Relaxed structures from a DFT study of interstitial Sn inside the layer in free-standing monolayer 1T-SnS2

They can include metastable forms and reference structures, such as a clean host or a free molecule. Learned potentials proposed many of the starting structures, and made any amorphous part.

A slab (S72Sn37), relaxed in HSE06:
109
Lattice="21.9573 0 0 -10.9787 19.0156 0 0 0 19" pbc="T T F"
S 16.068 0.796 7.349
S 20.311 1.222 7.838
S 12.691 1.047 7.911
S 7.319 16.677 7.892
S 9.103 1.04 7.973
S 1.844 1.059 7.996
S 5.477 1.059 7.989
S 7.312 4.241 8.005
S 10.96 4.24 7.997
S 3.683 4.259 8.028
S 14.599 4.257 8.022
S 9.153 7.406 8.043
S -5.494 13.718 8.049
S -7.335 16.886 8.018
S -3.679 16.882 8.012
S -0.028 16.858 8.021
S 0.021 4.261 8.134
S 18.562 4.337 8.105
S -1.798 7.439 8.142
S 1.844 7.421 8.107
S 5.492 7.414 8.067
S 12.818 7.402 8.053
S 16.501 7.397 8.078
S -3.649 10.562 8.092
S 0.015 10.574 8.116
S 3.662 10.575 8.108
S 7.319 10.562 8.068
S 10.98 10.562 8.058
S 14.645 10.562 8.059
S -1.833 13.708 8.072
S 1.822 13.713 8.104
S 5.477 13.725 8.099
S 9.151 13.718 8.063
S 12.802 13.734 8.051
S 3.646 16.815 8.081
S 10.948 16.912 8.063
Sn 18.173 0.1 8.159
Sn 14.522 0.023 9.316
Sn 3.674 0.004 9.444
Sn 9.135 3.166 9.436
Sn 12.789 3.167 9.425
Sn -3.675 19.013 9.44
Sn -0.05 19.008 9.426
Sn 0.048 0.022 9.453
Sn 16.491 3.132 9.496
Sn 1.877 3.201 9.475
Sn 5.502 3.175 9.457
Sn 7.332 6.34 9.491
Sn 10.99 6.329 9.486
Sn 14.654 6.311 9.504
Sn 3.68 6.353 9.531
Sn 5.499 9.506 9.54
Sn 9.16 9.496 9.512
Sn 12.819 9.49 9.507
Sn 16.471 9.494 9.525
Sn -3.667 12.667 9.522
Sn 7.32 12.652 9.517
Sn 10.993 12.653 9.508
Sn 14.644 12.662 9.503
Sn -9.127 15.834 9.498
Sn -5.493 15.838 9.473
Sn -1.851 15.836 9.481
Sn 1.78 15.822 9.537
Sn 9.171 15.81 9.507
Sn -3.646 6.356 9.582
Sn 0.033 6.379 9.583
Sn -1.819 9.519 9.575
Sn 1.841 9.52 9.572
Sn -0.01 12.67 9.555
Sn 3.65 12.667 9.569
Sn 5.447 15.815 9.558
Sn -1.792 3.283 9.687
Sn 18.272 0.159 10.847
S 14.417 1.942 10.896
S 0.08 2.082 10.928
S 3.681 2.11 10.908
S 7.305 2.106 10.895
S 10.928 2.107 10.867
S 5.514 5.272 10.941
S 9.147 5.272 10.92
S 12.792 5.254 10.931
S -7.317 14.79 10.946
S -3.676 14.798 10.946
S -9.136 17.967 10.914
S -5.499 17.963 10.905
S -1.858 17.961 10.904
S 1.791 17.96 10.874
S 1.882 5.285 10.99
S 16.462 5.326 10.98
S 7.335 8.447 10.965
S 10.978 8.443 10.955
S 14.629 8.445 10.958
S -3.662 8.474 11.014
S 0.038 8.483 11.038
S 3.688 8.458 11
S -5.5 11.623 10.971
S -1.839 11.635 11.007
S 1.834 11.632 11.024
S 5.512 11.627 10.996
S 9.152 11.626 10.965
S 12.811 11.619 10.958
S -0.039 14.787 10.984
S 3.651 14.779 11.016
S 7.326 14.823 10.95
S 10.991 14.782 10.952
S -1.762 5.379 11.096
S 9.342 17.849 11.12
S 5.254 17.882 11.17
S 18.717 2.335 11.651

A slab (S72Sn37, net moment 2 μB), relaxed in HSE06:
109
Lattice="21.9573 0 0 -10.9787 19.0156 0 0 0 19" pbc="T T F"
S 20.343 1.183 7.747
S 16.249 1.181 7.768
S 7.315 16.651 7.756
S 1.872 1.052 8.016
S 5.498 1.057 8.038
S 12.769 1.051 8.046
S 3.679 4.237 8.024
S 7.323 4.232 8.049
S 10.964 4.233 8.041
S 0.016 4.265 8.017
S 14.62 4.26 8.035
S -1.831 7.394 8.043
S 1.834 7.402 8.037
S 5.497 7.394 8.048
S 12.805 7.396 8.042
S 16.468 7.391 8.046
S 7.318 10.547 8.038
S -3.658 10.571 8.037
S 0.001 10.568 8.043
S 3.659 10.564 8.05
S 10.979 10.559 8.041
S 14.639 10.563 8.034
S -5.482 13.73 8.036
S -1.831 13.733 8.047
S 5.464 13.699 8.04
S 9.17 13.697 8.029
S 12.806 13.734 8.043
S -7.32 16.902 8.041
S -3.654 16.902 8.043
S 9.15 1.057 8.052
S 18.295 4.212 8.067
S 9.144 7.391 8.051
S 1.833 13.739 8.065
S 0.007 16.904 8.066
S 3.668 16.91 8.087
S 10.967 16.908 8.062
Sn 18.298 -0.002 8.169
Sn 0.085 0 9.485
Sn 3.693 0 9.487
Sn 7.32 0 9.501
Sn 10.947 0 9.514
Sn 14.555 -0.001 9.515
Sn -1.787 3.243 9.485
Sn 1.86 3.187 9.458
Sn 5.498 3.174 9.497
Sn 9.142 3.174 9.509
Sn 12.779 3.186 9.483
Sn 16.427 3.241 9.5
Sn 3.668 6.344 9.497
Sn 7.32 6.339 9.507
Sn 10.971 6.343 9.506
Sn -3.66 6.374 9.517
Sn 0.017 6.368 9.487
Sn 14.622 6.367 9.497
Sn -5.489 9.517 9.489
Sn -1.829 9.517 9.491
Sn 1.83 9.508 9.5
Sn 5.49 9.499 9.507
Sn 9.15 9.499 9.504
Sn 12.809 9.508 9.495
Sn 3.644 12.649 9.511
Sn 7.32 12.642 9.479
Sn 10.996 12.648 9.494
Sn -7.311 12.672 9.487
Sn -3.659 12.677 9.49
Sn -0.007 12.673 9.504
Sn -9.119 15.829 9.513
Sn -5.481 15.842 9.489
Sn -1.837 15.842 9.504
Sn 1.801 15.829 9.541
Sn 5.448 15.772 9.508
Sn 9.191 15.773 9.494
Sn 18.3 0 10.84
S -0.011 2.108 10.909
S 3.653 2.112 10.934
S 14.653 2.111 10.934
S 1.826 5.277 10.934
S 0 8.452 10.949
S -5.485 11.623 10.944
S 9.151 11.624 10.947
S 12.812 11.618 10.948
S -3.663 14.783 10.95
S 7.325 14.802 10.929
S -5.489 17.959 10.949
S 7.316 2.114 10.958
S 10.981 2.115 10.958
S -1.805 5.314 10.954
S 5.492 5.284 10.953
S 9.144 5.286 10.96
S 12.813 5.282 10.95
S 16.447 5.317 10.963
S 3.659 8.448 10.957
S 7.32 8.445 10.959
S -3.659 8.469 10.958
S 10.98 8.452 10.957
S 14.638 8.456 10.95
S -1.838 11.621 10.95
S 1.827 11.614 10.962
S 5.493 11.622 10.954
S -7.304 14.781 10.955
S -0.018 14.779 10.976
S 3.644 14.751 10.98
S 10.999 14.754 10.959
S -9.108 17.963 10.953
S -1.837 17.959 10.964
S 1.789 17.964 10.984
S 18.303 2.368 11.234
S 9.373 17.836 11.235
S 5.275 17.835 11.253

A slab (S72Sn37, charge -1, net moment 1 μB), relaxed in r2SCAN+rVV10:
109
Lattice="21.931 0 0 -10.9655 18.9928 0 0 0 19" pbc="T T F"
S 10.599 16.65 7.371
S 2.064 1.143 7.799
S 19.921 1.176 7.841
S 9.073 13.633 7.918
S 16.413 1.042 8.045
S -0.019 4.194 8.037
S 3.672 4.245 7.985
S 7.34 4.224 8.004
S 10.98 4.217 8.03
S 14.608 4.217 8.025
S 18.27 4.24 8.025
S -1.835 7.381 8.028
S 1.816 7.386 8.009
S 5.475 7.378 7.981
S 9.148 7.378 7.988
S 12.797 7.384 8.012
S 16.452 7.392 8.025
S 3.624 10.544 8.003
S 7.278 10.53 7.968
S 10.965 10.534 7.98
S -3.657 10.556 8.034
S -0.01 10.557 8.033
S 14.631 10.563 8.027
S 1.796 13.719 8.047
S 5.437 13.711 8.005
S 12.801 13.681 8.006
S 7.225 16.895 8.04
S 9.154 1.049 8.064
S 5.523 1.057 8.092
S 12.798 1.051 8.061
S -5.475 13.741 8.051
S -1.825 13.722 8.063
S -3.622 16.884 8.103
S 0.001 16.881 8.076
S 3.63 16.881 8.066
S -7.133 17.028 8.069
Sn 10.998 18.849 8.149
Sn 9.132 9.491 9.441
Sn 7.281 12.628 9.438
Sn 10.955 12.655 9.432
Sn 9.096 15.733 9.351
Sn 10.974 0.001 9.542
Sn -1.851 3.203 9.491
Sn 1.869 3.205 9.463
Sn 5.526 3.189 9.471
Sn 9.155 3.174 9.511
Sn 12.794 3.171 9.513
Sn 16.427 3.174 9.489
Sn 3.667 6.344 9.457
Sn 7.321 6.34 9.459
Sn 10.972 6.34 9.478
Sn 14.617 6.341 9.492
Sn -3.669 6.351 9.495
Sn 0 6.351 9.501
Sn -5.493 9.511 9.496
Sn -1.837 9.503 9.5
Sn 1.819 9.496 9.482
Sn 5.475 9.488 9.453
Sn 12.79 9.51 9.478
Sn 3.636 12.65 9.484
Sn -7.327 12.688 9.498
Sn -3.668 12.669 9.515
Sn -0.014 12.659 9.516
Sn 1.812 15.821 9.536
Sn 5.438 15.799 9.522
Sn 12.769 15.861 9.502
Sn 3.635 18.988 9.536
Sn 7.252 18.975 9.523
Sn 7.352 0.007 9.556
Sn -5.476 15.831 9.564
Sn -1.824 15.828 9.553
Sn -7.209 18.981 9.647
Sn -10.859 18.893 10.842
S 18.308 2.112 10.949
S 1.853 5.295 10.944
S 5.494 5.295 10.928
S 9.149 5.302 10.948
S 3.653 8.433 10.933
S 7.308 8.438 10.919
S 10.958 8.44 10.931
S 5.478 11.588 10.931
S 9.116 11.575 10.892
S 12.766 11.61 10.943
S 7.285 14.736 10.902
S 10.745 14.684 10.93
S 7.335 2.144 10.989
S 10.985 2.132 10.992
S 14.625 2.119 10.984
S 3.682 2.192 10.952
S -1.845 5.286 10.963
S 12.79 5.286 10.961
S 16.455 5.277 10.962
S -3.665 8.439 10.965
S 0.005 8.448 10.967
S 14.616 8.444 10.958
S -5.5 11.6 10.966
S -1.831 11.6 10.981
S 1.82 11.59 10.965
S -7.281 14.742 10.993
S 3.635 14.747 10.99
S -3.643 14.762 11.014
S -0.002 14.758 11.007
S 1.836 17.939 11.013
S 5.452 17.934 11.006
S -1.796 17.952 11.027
S -0.015 2.332 11.141
S -5.379 17.95 11.077
S 8.945 17.773 11.192
S -8.757 18.146 11.629

A slab (S72Sn37, charge -2), relaxed in r2SCAN+rVV10:
109
Lattice="21.931 0 0 -10.9655 18.9928 0 0 0 19" pbc="T T F"
S 10.574 16.691 7.433
S 2.193 0.837 7.484
S 19.92 1.217 7.903
S 9.081 13.646 7.923
S 9.189 1.044 8.017
S 5.586 1.058 7.999
S 12.804 1.058 8.029
S 16.421 1.051 8.026
S 3.693 4.243 8.005
S 7.345 4.237 7.999
S 10.981 4.232 8.021
S 14.6 4.246 8.038
S 1.795 7.373 8.035
S 5.465 7.374 8.007
S 9.138 7.383 8.004
S 12.796 7.397 8.039
S -0.012 10.549 8.041
S 3.625 10.541 8.003
S 7.275 10.529 7.976
S 10.964 10.543 7.999
S -5.455 13.716 8.046
S -1.817 13.703 8.046
S 1.812 13.712 8.025
S 5.44 13.705 7.987
S 12.801 13.663 7.997
S 0.028 16.878 8.038
S 3.632 16.879 8.032
S 7.228 16.908 8.023
S -7.074 16.95 8.014
S 18.253 4.248 8.11
S -0.215 4.294 8.073
S -1.847 7.406 8.093
S 16.439 7.399 8.07
S -3.658 10.56 8.058
S 14.626 10.563 8.05
S -3.579 16.866 8.053
Sn -10.87 18.918 8.145
Sn 9.113 15.772 9.35
Sn 7.288 12.639 9.431
Sn 10.958 12.678 9.436
Sn 3.76 0.002 9.497
Sn 7.355 0.003 9.499
Sn 10.981 0.002 9.501
Sn 14.611 0.003 9.501
Sn 18.237 0.003 9.499
Sn 1.83 3.1 9.515
Sn 5.513 3.166 9.453
Sn 9.156 3.169 9.481
Sn 12.789 3.176 9.5
Sn 16.414 3.187 9.503
Sn 3.638 6.292 9.486
Sn 7.301 6.329 9.473
Sn 10.959 6.347 9.492
Sn 14.607 6.354 9.527
Sn -5.499 9.522 9.529
Sn -1.841 9.501 9.532
Sn 1.817 9.473 9.489
Sn 5.467 9.475 9.459
Sn 9.124 9.497 9.456
Sn 12.782 9.525 9.501
Sn 3.642 12.644 9.465
Sn -7.327 12.705 9.503
Sn -3.664 12.668 9.515
Sn -0.006 12.651 9.5
Sn -5.452 15.831 9.539
Sn -1.809 15.828 9.514
Sn 1.823 15.821 9.499
Sn 5.449 15.811 9.493
Sn -9.134 15.895 9.482
Sn -1.853 3.226 9.645
Sn -0.008 6.32 9.553
Sn 18.253 6.359 9.559
Sn 0.095 0.085 10.85
S 7.385 2.134 10.943
S 5.51 5.283 10.943
S 9.147 5.297 10.945
S 3.661 8.434 10.938
S 7.307 8.438 10.93
S 10.953 8.449 10.948
S 5.474 11.597 10.92
S 9.119 11.591 10.896
S 7.289 14.748 10.884
S 10.75 14.701 10.92
S 3.893 2.048 10.98
S 10.992 2.121 10.961
S 14.598 2.119 10.968
S 18.193 2.091 10.973
S 1.835 5.335 10.993
S 12.777 5.288 10.97
S 16.406 5.295 11.006
S -3.691 8.47 11.013
S -0.002 8.455 10.99
S 14.59 8.457 10.987
S -5.501 11.622 10.981
S -1.829 11.614 10.985
S 1.83 11.599 10.953
S 12.761 11.624 10.955
S -7.268 14.751 10.988
S -3.62 14.759 10.991
S 0.015 14.763 10.974
S 3.636 14.75 10.958
S -5.38 17.938 10.996
S 1.838 17.939 10.972
S 5.457 17.946 10.973
S -1.778 17.952 10.981
S -1.885 5.354 11.069
S 8.957 17.782 11.093
S -8.775 18.161 11.508
S -0.397 2.309 11.567

A slab (S72Sn37, charge -2, net moment 2 μB), relaxed in r2SCAN+rVV10:
109
Lattice="21.931 0 0 -10.9655 18.9928 0 0 0 19" pbc="T T F"
S 2.235 0.841 7.351
S 19.938 1.256 7.794
S 10.942 16.687 7.824
S 5.594 1.048 7.926
S 9.176 1.046 7.969
S 12.807 1.058 7.98
S 16.411 1.074 7.977
S 3.676 4.237 8.019
S 7.324 4.23 7.999
S 10.96 4.237 7.999
S 14.595 4.252 8.008
S 5.462 7.381 8.048
S 9.128 7.388 8.032
S 12.777 7.407 8.04
S 3.649 10.536 8.041
S 7.296 10.545 8.04
S 10.964 10.547 8.041
S -1.816 13.688 8.033
S 1.825 13.702 8.022
S 5.489 13.706 8.027
S 9.123 13.704 8.035
S 12.813 13.691 8.048
S -7.262 16.82 8.038
S -3.627 16.849 7.999
S 0.025 16.861 7.992
S 3.665 16.873 7.999
S 7.337 16.874 8.026
Sn 0.126 0.118 8.15
S -0.221 4.319 8.074
S 18.247 4.269 8.092
S -1.857 7.426 8.101
S 1.8 7.376 8.061
S 16.435 7.413 8.064
S -0.008 10.545 8.059
S -3.661 10.556 8.069
S 14.61 10.566 8.063
S -5.473 13.699 8.056
Sn 3.762 0.012 9.354
Sn 5.497 3.154 9.448
Sn -3.603 18.981 9.441
Sn 0.02 18.988 9.449
Sn 14.612 0.006 9.452
Sn 18.228 0.021 9.462
Sn 1.796 3.114 9.501
Sn 9.15 3.159 9.455
Sn 12.783 3.171 9.466
Sn 16.405 3.195 9.472
Sn 3.633 6.292 9.513
Sn 7.297 6.318 9.501
Sn 10.952 6.333 9.496
Sn 14.598 6.348 9.518
Sn -1.841 9.505 9.55
Sn 1.823 9.48 9.52
Sn 5.472 9.478 9.512
Sn 9.128 9.489 9.512
Sn 12.78 9.503 9.524
Sn 16.433 9.512 9.543
Sn 3.653 12.65 9.499
Sn 7.3 12.645 9.504
Sn -7.303 12.658 9.537
Sn -3.646 12.656 9.525
Sn 0.008 12.652 9.507
Sn 10.963 12.651 9.505
Sn -9.097 15.796 9.531
Sn -5.437 15.805 9.518
Sn -1.803 15.816 9.473
Sn 1.838 15.82 9.471
Sn 5.473 15.82 9.492
Sn 9.125 15.806 9.497
Sn -1.872 3.264 9.647
Sn -0.017 6.338 9.569
Sn 18.24 6.37 9.557
Sn 0.043 0.171 10.843
S 3.844 1.963 10.935
S 7.362 2.1 10.906
S 10.976 2.106 10.926
S 14.6 2.109 10.933
S -5.427 17.934 10.904
S -1.797 17.938 10.929
S 1.845 17.937 10.928
S 5.449 17.944 10.943
S 18.195 2.12 10.956
S 5.489 5.244 10.962
S 1.827 5.296 10.999
S 9.141 5.263 10.951
S 12.765 5.27 10.961
S 16.402 5.283 10.993
S 3.66 8.423 10.978
S 7.303 8.43 10.979
S 10.958 8.433 10.981
S -3.688 8.47 11.028
S -0.004 8.46 11.016
S 14.59 8.453 11
S -5.49 11.621 11.01
S -1.816 11.614 11.001
S 1.831 11.605 10.98
S 5.485 11.597 10.975
S 9.128 11.611 10.979
S 12.782 11.611 10.995
S -7.275 14.749 11.014
S -3.618 14.767 10.982
S 0.024 14.772 10.955
S 3.651 14.774 10.96
S 7.306 14.758 10.965
S 10.943 14.793 10.969
S -1.895 5.366 11.079
S 8.981 17.824 11.165
S -8.882 17.893 11.204
S -0.388 2.356 11.649

A slab (S72Sn37, charge +2), relaxed in HSE06:
109
Lattice="21.9573 0 0 -10.9787 19.0156 0 0 0 19" pbc="T T F"
S 2.068 1.193 7.799
S 19.902 1.192 7.778
S 10.983 16.634 7.783
S 5.511 1.057 8.05
S 9.15 1.059 8.041
S 12.8 1.059 8.024
S 16.449 1.056 8.015
S 7.331 4.236 8.038
S 10.974 4.229 8.032
S 14.623 4.238 8.009
S 18.293 4.248 8.028
S 9.146 7.393 8.045
S 12.806 7.396 8.033
S 16.466 7.401 8.038
S 10.978 10.543 8.026
S 7.316 10.552 8.048
S 14.641 10.558 8.043
S 9.139 13.71 8.03
S 12.823 13.714 8.036
S -0.003 16.901 8.041
S 3.671 16.895 8.041
S 0.005 4.184 8.105
S 3.671 4.245 8.056
S -1.815 7.388 8.068
S 1.823 7.385 8.079
S 5.492 7.396 8.061
S -3.657 10.563 8.055
S 0.002 10.558 8.066
S 3.66 10.557 8.062
S -5.49 13.746 8.065
S -1.831 13.732 8.057
S 1.83 13.728 8.052
S 5.491 13.738 8.053
S -7.354 16.925 8.103
S -3.673 16.899 8.065
S 7.359 16.92 8.079
Sn 0.004 -0.001 8.162
Sn 16.425 3.195 9.446
Sn 3.752 -0.001 9.515
Sn 7.361 -0.001 9.508
Sn 10.98 -0.001 9.488
Sn 14.599 0 9.477
Sn 18.21 -0.001 9.482
Sn -1.876 3.249 9.499
Sn 1.876 3.245 9.518
Sn 5.534 3.193 9.484
Sn 9.163 3.175 9.496
Sn 12.797 3.175 9.477
Sn 7.332 6.345 9.51
Sn 10.98 6.338 9.492
Sn 14.627 6.346 9.484
Sn -3.679 6.374 9.499
Sn 3.68 6.372 9.524
Sn -5.489 9.507 9.501
Sn -1.83 9.521 9.515
Sn 1.83 9.521 9.524
Sn 5.49 9.507 9.515
Sn 9.149 9.493 9.499
Sn 12.81 9.493 9.493
Sn -7.298 12.64 9.503
Sn 7.299 12.641 9.497
Sn 10.98 12.625 9.463
Sn -3.647 12.669 9.51
Sn 0 12.676 9.511
Sn 3.648 12.668 9.507
Sn -9.102 15.764 9.503
Sn -5.445 15.82 9.543
Sn -1.817 15.839 9.505
Sn 1.818 15.839 9.492
Sn 5.447 15.82 9.519
Sn 9.105 15.766 9.49
Sn 0 6.388 9.552
Sn 10.977 19.013 10.835
S 3.625 2.089 10.924
S 10.986 2.11 10.94
S 14.651 2.115 10.92
S 18.331 2.089 10.893
S 12.814 5.277 10.935
S 16.468 5.266 10.93
S 14.639 8.448 10.947
S 10.982 8.451 10.946
S 9.159 11.63 10.941
S 12.799 11.626 10.941
S 10.976 14.83 10.903
S 1.829 17.958 10.941
S 5.468 17.961 10.944
S 7.315 2.115 10.951
S -1.847 5.298 10.97
S 1.84 5.299 10.984
S 5.491 5.269 10.961
S 9.154 5.279 10.951
S -3.663 8.455 10.961
S -0.002 8.47 10.99
S 3.661 8.459 10.977
S 7.322 8.453 10.962
S -5.484 11.615 10.961
S -1.828 11.623 10.968
S 1.829 11.626 10.97
S 5.486 11.621 10.962
S -7.309 14.768 10.97
S -3.64 14.78 10.979
S 0.004 14.791 10.958
S 3.645 14.785 10.965
S 7.308 14.773 10.955
S -5.463 17.957 10.975
S -1.817 17.956 10.956
S -0.005 2.376 11.221
S -8.92 17.824 11.222
S 8.913 17.823 11.203

A slab (S72Sn37, charge +1, net moment 1 μB), relaxed in HSE06:
109
Lattice="21.9573 0 0 -10.9787 19.0156 0 0 0 19" pbc="T T F"
S 10.794 16.66 7.564
S 2.057 1.173 7.822
S 19.909 1.194 7.832
S 3.668 4.246 8.022
S 7.337 4.227 8.03
S 10.98 4.22 8.048
S 14.625 4.231 8.04
S 18.284 4.246 8.044
S 1.816 7.394 8.041
S 5.489 7.394 8.016
S 9.151 7.386 8.016
S 12.811 7.391 8.031
S 16.466 7.396 8.043
S 7.303 10.549 8.002
S 10.983 10.542 8.002
S 3.648 10.565 8.03
S 14.649 10.555 8.038
S 5.468 13.743 8.032
S 9.119 13.679 7.964
S 12.832 13.679 8.016
S 5.503 1.047 8.098
S 9.156 1.054 8.076
S 12.803 1.056 8.07
S 16.444 1.058 8.06
S -0.003 4.199 8.079
S -1.825 7.393 8.053
S -3.654 10.567 8.052
S -0.005 10.569 8.053
S -5.477 13.748 8.066
S -1.826 13.739 8.073
S 1.82 13.742 8.062
S -3.649 16.903 8.101
S 0.003 16.907 8.083
S 3.652 16.905 8.075
S 7.297 16.94 8.072
S -7.246 16.992 8.104
Sn 10.981 18.954 8.163
Sn 10.977 12.644 9.437
Sn 9.121 15.767 9.388
Sn 7.354 0.002 9.547
Sn 10.98 0.001 9.534
Sn 14.607 0.001 9.527
Sn -1.867 3.233 9.5
Sn 1.87 3.233 9.48
Sn 5.528 3.191 9.479
Sn 9.159 3.176 9.512
Sn 12.799 3.177 9.511
Sn 16.431 3.192 9.486
Sn 7.328 6.347 9.474
Sn 10.979 6.342 9.484
Sn 14.628 6.349 9.496
Sn -3.677 6.369 9.5
Sn -0.001 6.382 9.517
Sn 3.675 6.367 9.476
Sn -5.49 9.511 9.498
Sn -1.832 9.522 9.504
Sn 1.829 9.52 9.491
Sn 5.488 9.507 9.468
Sn 9.146 9.498 9.458
Sn 12.808 9.503 9.481
Sn 7.3 12.647 9.452
Sn -7.305 12.654 9.496
Sn -3.654 12.676 9.514
Sn -0.003 12.679 9.516
Sn 3.649 12.672 9.49
Sn -9.106 15.774 9.498
Sn -1.82 15.844 9.54
Sn 1.819 15.843 9.528
Sn 5.452 15.824 9.523
Sn 7.245 19.013 9.522
Sn -5.459 15.832 9.557
Sn -7.237 19 9.612
Sn -10.926 18.981 10.842
S 18.324 2.103 10.923
S 3.639 2.151 10.931
S 1.84 5.303 10.943
S 5.491 5.29 10.927
S 9.147 5.296 10.939
S 12.807 5.291 10.948
S 16.468 5.279 10.948
S 3.663 8.456 10.933
S 7.316 8.452 10.918
S 10.973 8.453 10.924
S 14.633 8.45 10.945
S 5.489 11.614 10.925
S 9.145 11.613 10.896
S 12.791 11.618 10.927
S 7.322 14.773 10.903
S 10.866 14.77 10.892
S 7.323 2.136 10.97
S 10.984 2.124 10.972
S 14.647 2.125 10.962
S -1.84 5.304 10.957
S -3.66 8.455 10.955
S 0.002 8.466 10.962
S -5.487 11.607 10.955
S -1.828 11.617 10.967
S 1.834 11.617 10.954
S -7.281 14.741 10.979
S -3.643 14.775 10.993
S 0.006 14.784 10.984
S 3.65 14.775 10.972
S -5.427 17.956 11.034
S -1.809 17.965 10.997
S 1.831 17.959 10.986
S 5.469 17.962 10.98
S -0.01 2.37 11.169
S 8.935 17.82 11.181
S -8.845 17.995 11.436

A slab (S72Sn37, charge +1, net moment 1 μB), relaxed in HSE06:
109
Lattice="21.9573 0 0 -10.9787 19.0156 0 0 0 19" pbc="T T F"
S 2.071 1.165 7.762
S 19.909 1.182 7.785
S 11.001 16.638 7.765
S 16.445 1.04 8.027
S 5.519 1.061 8.038
S 9.154 1.054 8.047
S 12.802 1.056 8.041
S 7.333 4.241 8.033
S 10.982 4.229 8.041
S 14.623 4.237 8.022
S 3.688 4.267 8.033
S 18.302 4.256 8.028
S 5.497 7.4 8.048
S 9.152 7.394 8.045
S 12.808 7.391 8.042
S 16.466 7.403 8.043
S 10.974 10.546 8.035
S 7.32 10.557 8.048
S 14.643 10.562 8.05
S 9.131 13.689 8.035
S 12.82 13.705 8.042
S -0.016 4.217 8.079
S -1.819 7.395 8.059
S 1.827 7.398 8.058
S -3.664 10.574 8.057
S 0.002 10.574 8.058
S 3.655 10.569 8.052
S -5.493 13.741 8.071
S -1.835 13.737 8.065
S 1.825 13.729 8.058
S 5.488 13.735 8.059
S -7.357 16.926 8.098
S -3.668 16.903 8.069
S -0.008 16.904 8.056
S 3.667 16.896 8.058
S 7.325 16.924 8.079
Sn -10.963 19.006 8.163
Sn 3.744 0.01 9.501
Sn 7.354 0.004 9.507
Sn 10.98 0.001 9.503
Sn -1.862 3.248 9.498
Sn 5.527 3.197 9.474
Sn 9.161 3.176 9.5
Sn 12.804 3.173 9.491
Sn 16.44 3.187 9.457
Sn 1.879 3.254 9.498
Sn 7.331 6.347 9.503
Sn 10.982 6.337 9.498
Sn 14.634 6.342 9.492
Sn -3.672 6.371 9.498
Sn 0.006 6.387 9.529
Sn 3.681 6.376 9.504
Sn -5.488 9.508 9.505
Sn -1.829 9.523 9.509
Sn 1.832 9.523 9.508
Sn 5.49 9.508 9.506
Sn 9.149 9.493 9.504
Sn 12.81 9.494 9.502
Sn 7.299 12.641 9.505
Sn 10.975 12.629 9.477
Sn 14.653 12.645 9.51
Sn -3.653 12.674 9.517
Sn -0.001 12.679 9.514
Sn 3.649 12.67 9.508
Sn -5.459 15.83 9.546
Sn -1.823 15.844 9.516
Sn 1.819 15.84 9.508
Sn 5.453 15.819 9.529
Sn 9.103 15.762 9.499
Sn 12.843 15.769 9.505
Sn 3.626 19.013 9.496
Sn 7.236 19.008 9.494
Sn 21.943 0.011 10.836
S 3.656 2.089 10.92
S 7.312 2.12 10.947
S 14.65 2.113 10.935
S 18.338 2.088 10.902
S 5.491 5.278 10.949
S 12.816 5.278 10.944
S 16.474 5.274 10.936
S 12.799 11.624 10.95
S 10.994 14.804 10.922
S 10.989 2.112 10.951
S -1.839 5.31 10.964
S 1.849 5.325 10.969
S 9.156 5.286 10.952
S 7.326 8.447 10.961
S 10.979 8.443 10.954
S 14.645 8.443 10.953
S -3.663 8.453 10.96
S 0.006 8.468 10.975
S 3.661 8.458 10.963
S -5.486 11.615 10.967
S -1.829 11.626 10.969
S 1.828 11.623 10.967
S 5.485 11.618 10.964
S 9.154 11.621 10.951
S -7.323 14.762 10.976
S -3.644 14.781 10.985
S -0.002 14.789 10.968
S 3.649 14.778 10.974
S 7.296 14.754 10.969
S -5.468 17.978 10.973
S -1.823 17.961 10.964
S 1.828 17.963 10.958
S 5.464 17.957 10.961
S -0.025 2.376 11.238
S -8.93 17.834 11.214
S 8.91 17.848 11.231
